Relaxed structures: C2/m In2Si2O7(110) on Fd-3m Si(100)

3 cells of In2Si2O7(110) on 5 of Si(100), with [1-10] along [001]; the film is strained by +1.7% and −4.7% in the plane and +1.9% along its normal. The learned potential PET-MAD placed the film on the substrate, for up to three pairs of terminations. DFT then relaxed up to 6 Å on each side of the interface, with the rest of the substrate held and the rest of the film rigid, and the same atoms of each slab alone.

The interface (10 H, 24 In, 84 O and 109 Si atoms), relaxed in r2SCAN+rVV10:
227
Lattice="3.8403 3.8403 0 -11.5209 7.6806 0 0 0 60.48" pbc="T T F"
H -1.918 1.659 7.924
H -5.758 5.5 7.924
H -1.917 5.5 7.924
H -9.598 9.34 7.924
H -5.758 9.34 7.924
H -1.926 3.691 9.074
H 1.915 3.691 9.074
H -9.606 7.531 9.074
H -5.766 7.531 9.074
H -1.926 7.531 9.074
Si -1.921 2.223 9.298
Si 1.92 2.223 9.298
Si -5.761 6.063 9.298
Si -1.921 6.063 9.298
Si -5.761 9.904 9.298
Si -0.001 1.895 10.589
Si -7.682 5.736 10.589
Si -3.842 5.736 10.589
Si -0.001 5.736 10.589
Si -7.682 9.576 10.589
Si -3.84 3.818 11.946
Si 0 3.818 11.946
Si -7.68 7.658 11.946
Si -3.84 7.658 11.946
Si -7.68 11.498 11.946
Si -5.761 3.842 13.302
Si -1.921 3.842 13.302
Si 1.92 3.842 13.302
Si -9.601 7.683 13.302
Si -5.761 7.683 13.302
Si -1.92 1.92 14.656
Si 1.92 1.92 14.656
Si -5.76 5.76 14.656
Si -1.92 5.76 14.656
Si -5.76 9.601 14.656
Si 0 1.92 16.014
Si -7.681 5.76 16.014
Si -3.84 5.76 16.014
Si 0 5.76 16.014
Si -7.681 9.601 16.014
Si 0 0 17.372
Si -3.84 3.84 17.372
Si 0 3.84 17.372
Si -7.681 7.681 17.372
Si -3.84 7.681 17.372
Si -5.76 3.84 18.729
Si -1.92 3.84 18.729
Si 1.92 3.84 18.729
Si -9.601 7.681 18.729
Si -5.76 7.681 18.729
Si -1.92 1.92 20.087
Si 1.92 1.92 20.087
Si -5.76 5.76 20.087
Si -1.92 5.76 20.087
Si -5.76 9.601 20.087
Si 0 1.92 21.445
Si -7.681 5.76 21.445
Si -3.84 5.76 21.445
Si 0 5.76 21.445
Si -7.681 9.601 21.445
Si 0 0 22.803
Si -3.84 3.84 22.803
Si 0 3.84 22.803
Si -7.681 7.681 22.803
Si -3.84 7.681 22.803
Si -5.76 3.84 24.16
Si -1.92 3.84 24.16
Si 1.92 3.84 24.16
Si -9.601 7.681 24.16
Si -5.76 7.681 24.16
Si -1.92 1.92 25.518
Si 1.92 1.92 25.518
Si -5.76 5.76 25.518
Si -1.92 5.76 25.518
Si -5.76 9.601 25.518
Si -7.691 5.825 26.832
Si -0.004 1.898 26.901
Si -3.831 5.747 26.866
Si 0 5.69 26.851
Si -7.685 9.594 26.923
Si -3.858 7.747 28.118
Si -3.82 3.76 28.158
Si -0.001 0.006 28.308
Si -0.073 3.803 28.282
Si -7.704 7.662 28.303
Si -5.765 3.878 29.421
Si 1.856 3.846 29.599
Si -5.704 7.674 29.573
Si -1.998 3.828 29.674
Si -9.613 7.591 29.714
Si -2.63 5.874 30.646
Si -5.019 5.724 30.653
Si -9.488 9.601 30.894
Si -2.232 1.879 30.984
Si -5.296 9.483 30.962
O -8.162 9.786 31.903
O 0.329 5.715 32.23
O -5.502 5.62 32.27
O -1.224 1.608 32.387
O -5.919 9.1 32.562
In -1.817 6.123 33.031
In -7.636 6.261 32.958
In 0.796 2.097 33.054
Si -7.357 9.409 33.258
Si 1.369 5.417 33.495
O -3.323 4.811 33.637
Si -4.806 5.303 33.729
O 1.131 3.977 34.147
O -7.849 8.112 34.116
O -7.38 10.701 34.235
O -5.682 4.052 34.3
O -5.06 6.71 34.506
O -2.158 2.702 34.557
O 0.975 1.518 35.041
O -1.202 5.299 35.01
O -7.971 5.389 34.963
Si -1.949 3.954 35.608
Si -10.969 7.729 35.609
Si -4.571 7.798 35.646
In 1.166 3.369 36.236
In -7.752 7.215 36.188
In -1.335 7.163 36.245
O 3.084 4.002 36.545
O -3.301 4.161 36.478
O -9.814 7.059 36.505
O -3.423 7.082 36.537
O -0.871 3.276 36.628
O -5.876 7.956 36.6
O 1.071 1.894 37.789
O -5.404 4.994 37.797
O 0.997 4.994 37.797
O -7.89 5.734 37.789
O -1.489 5.734 37.789
O -7.964 8.834 37.797
In -0.962 1.846 38.23
In -3.522 5.686 38.23
In -6.082 9.526 38.23
Si -6.718 5.145 38.728
Si -0.318 5.145 38.728
Si -9.279 8.985 38.728
O -0.702 3.729 39.443
O -9.662 7.569 39.443
O -3.262 7.569 39.443
O -6.443 6.28 39.846
O -0.043 6.28 39.846
O -9.004 10.121 39.846
O -0.661 1.156 40.24
O -3.221 4.996 40.24
O -5.781 8.836 40.24
Si -3.602 3.581 40.958
Si 2.799 3.581 40.958
Si -6.162 7.421 40.958
In -0.398 3.037 41.454
In -9.358 6.878 41.454
In -2.958 6.878 41.454
O -2.43 2.993 41.896
O -4.916 3.733 41.89
O 1.484 3.733 41.89
O -4.99 6.834 41.896
O -7.476 7.574 41.89
O -7.55 10.674 41.896
O -0.508 1.592 43.065
O -6.982 4.692 43.073
O -0.582 4.692 43.073
O -3.068 5.433 43.065
O -9.542 8.533 43.073
O -5.628 9.273 43.065
In -5.1 5.384 43.506
In 1.3 5.384 43.506
In -7.66 9.225 43.506
Si 0.664 1.003 44.004
Si -1.896 4.843 44.004
Si -4.457 8.683 44.004
O -2.28 3.427 44.719
O -4.84 7.267 44.719
O -7.4 11.108 44.719
O 0.939 2.138 45.122
O -8.022 5.979 45.122
O -1.621 5.979 45.122
O -4.799 4.694 45.516
O 1.601 4.694 45.516
O -7.36 8.535 45.516
Si 1.22 3.279 46.234
Si -7.741 7.119 46.234
Si -1.34 7.119 46.234
In -1.976 2.736 46.729
In -4.536 6.576 46.729
In -7.097 10.416 46.729
O -4.008 2.692 47.172
O 2.392 2.692 47.172
O -0.094 3.432 47.165
O -6.569 6.532 47.172
O -9.055 7.272 47.165
O -2.654 7.272 47.165
O 0.37 0.551 48.285
O -2.19 4.391 48.285
O -4.751 8.232 48.285
O -4.652 5.222 48.429
O 1.748 5.222 48.429
O -7.213 9.063 48.429
In -6.709 5.059 48.762
In -0.308 5.059 48.762
In -9.269 8.899 48.762
Si -0.896 0.711 49.281
Si -3.456 4.551 49.281
Si -6.016 8.391 49.281
O -3.951 3.131 49.904
O 2.449 3.13 49.904
O -6.511 6.971 49.904
O -0.438 1.726 50.459
O -2.998 5.567 50.459
O -5.558 9.407 50.459
O -0.269 4.355 50.825
O -9.229 8.195 50.825
O -2.829 8.195 50.825
Si -0.478 2.897 51.606
Si -9.439 6.737 51.606
Si -3.038 6.737 51.606
In -6.331 6.204 51.853
In 0.069 6.204 51.853
In -8.892 10.044 51.853
O -1.891 2.809 52.384
O -4.452 6.65 52.384
O -7.012 10.49 52.384
O 0.797 2.749 52.594
O -8.164 6.59 52.594
O -1.763 6.59 52.594

The strained slab of C2/m In2Si2O7(110) alone (24 In, 84 O and 24 Si atoms), relaxed in r2SCAN+rVV10:
132
Lattice="3.8403 3.8403 0 -11.5209 7.6806 0 0 0 33.6" pbc="T T F"
O -6.301 5.628 6.69
O 0.099 5.628 6.69
O -8.862 9.469 6.69
O -1.054 1.741 6.91
O -3.614 5.581 6.91
O -6.175 9.421 6.91
In 0.829 2.181 7.422
In -8.132 6.021 7.422
In -1.731 6.021 7.422
Si -5.029 5.484 7.684
Si 1.371 5.484 7.684
Si -7.589 9.325 7.684
O -5.237 4.024 8.463
O 1.164 4.024 8.463
O -7.797 7.864 8.463
O -2.518 2.809 8.834
O -5.078 6.649 8.834
O -7.639 10.489 8.834
O 0.998 1.411 9.37
O -1.563 5.251 9.37
O -4.123 9.091 9.37
Si -2.054 3.831 10.002
Si -11.015 7.671 10.002
Si -4.615 7.671 10.001
In 1.201 3.318 10.52
In -7.759 7.159 10.52
In -1.359 7.159 10.52
O -0.856 3.167 10.858
O -9.816 7.008 10.858
O -3.416 7.008 10.858
O -3.319 3.994 11.001
O 3.082 3.994 11.001
O -5.879 7.834 11.001
O 1.059 1.854 12.109
O -5.415 4.954 12.117
O 0.985 4.954 12.117
O -7.901 5.694 12.109
O -1.501 5.694 12.109
O -7.975 8.794 12.117
In -0.973 1.806 12.55
In -3.533 5.646 12.55
In -6.093 9.486 12.55
Si -6.73 5.105 13.047
Si -0.329 5.105 13.047
Si -9.29 8.945 13.047
O -0.713 3.689 13.762
O -9.674 7.529 13.762
O -3.273 7.529 13.762
O -6.455 6.24 14.166
O -0.054 6.24 14.166
O -9.015 10.081 14.166
O -0.672 1.116 14.56
O -3.232 4.956 14.56
O -5.792 8.796 14.56
Si -3.613 3.541 15.277
Si 2.787 3.541 15.277
Si -6.174 7.381 15.277
In -0.409 2.997 15.773
In -9.37 6.838 15.773
In -2.969 6.837 15.773
O -2.441 2.953 16.216
O -4.928 3.693 16.209
O 1.473 3.693 16.209
O -5.002 6.793 16.216
O -7.488 7.534 16.209
O -7.562 10.634 16.216
O -0.519 1.552 17.384
O -0.593 4.652 17.392
O -3.079 5.392 17.384
O -9.554 8.493 17.392
O -3.153 8.493 17.392
O -5.639 9.233 17.384
In -5.112 5.344 17.825
In 1.289 5.344 17.825
In -7.672 9.185 17.825
Si 0.652 0.963 18.323
Si -1.908 4.803 18.323
Si -4.468 8.643 18.323
O -2.291 3.387 19.038
O -4.852 7.227 19.038
O -7.412 11.068 19.038
O 0.927 2.098 19.442
O -8.033 5.939 19.442
O -1.633 5.939 19.442
O -4.811 4.654 19.835
O 1.59 4.654 19.835
O -7.371 8.495 19.835
Si 1.209 3.239 20.553
Si -7.752 7.079 20.553
Si -1.352 7.079 20.553
In -1.988 2.696 21.049
In -4.548 6.536 21.049
In -7.108 10.376 21.049
O 2.381 2.651 21.491
O -0.106 3.392 21.485
O -6.58 6.492 21.491
O -0.179 6.492 21.491
O -9.066 7.232 21.485
O -2.666 7.232 21.485
O 0.358 0.511 22.604
O -2.202 4.351 22.604
O -4.762 8.192 22.604
O -4.664 5.182 22.748
O 1.737 5.182 22.748
O -7.224 9.023 22.748
In -6.72 5.019 23.081
In -0.32 5.019 23.081
In -9.28 8.859 23.081
Si -0.907 0.67 23.6
Si -3.467 4.511 23.6
Si -6.027 8.351 23.6
O -3.963 3.09 24.223
O 2.438 3.09 24.223
O -6.523 6.931 24.223
O -0.449 1.686 24.779
O -3.009 5.527 24.779
O -5.57 9.367 24.779
O -0.28 4.315 25.144
O -9.241 8.155 25.144
O -2.84 8.155 25.144
Si -0.489 2.857 25.925
Si -9.45 6.697 25.925
Si -3.05 6.697 25.925
In -6.343 6.164 26.172
In 0.058 6.164 26.172
In -8.903 10.004 26.172
O -1.903 2.769 26.704
O -4.463 6.61 26.704
O -7.023 10.45 26.704
O 0.786 2.709 26.914
O -8.175 6.549 26.914
O -1.775 6.549 26.914
